Relaxed crystal structures

KNb4O6 (P4/mmm), relaxed in r2SCAN:
{"group": "P4/mmm", "cell": {"a": 4.148, "c": 8.25}, "sites": [["K", "1a", 0, 0, 0], ["Nb", "2e", 0, 0.5, 0.5], ["Nb", "2h", 0.5, 0.5, 0.2415], ["O", "1b", 0, 0, 0.5], ["O", "1c", 0.5, 0.5, 0], ["O", "4i", 0, 0.5, 0.2449]]}
